Relaxed structures from a DFT study of a free-standing (10-10) film of 3 cation layers cut from wurtzite (P63mc) ZnO; bare

They can include metastable forms, forms that only their symmetry keeps from distorting, and reference structures, such as a clean host or a free molecule. Many lattices were held, and may come from another functional. Learned potentials proposed many of the starting structures, and made any amorphous part.

A film (6 O and 6 Zn atoms), relaxed in r2SCAN+rVV10:
12
Lattice="3.2307 0 0 0 5.2 0 0 0 20.5" pbc="T T F"
O 3.226 1.964 6.976
Zn 3.226 0.158 7.354
Zn 1.61 2.578 7.776
O 1.61 4.537 7.964
O 1.611 1.931 9.737
Zn 1.611 5.17 9.895
Zn 3.226 2.57 10.605
O 3.226 4.53 10.763
O 3.226 1.933 12.536
Zn 3.226 5.174 12.724
Zn 1.611 2.753 13.147
O 1.611 4.559 13.524
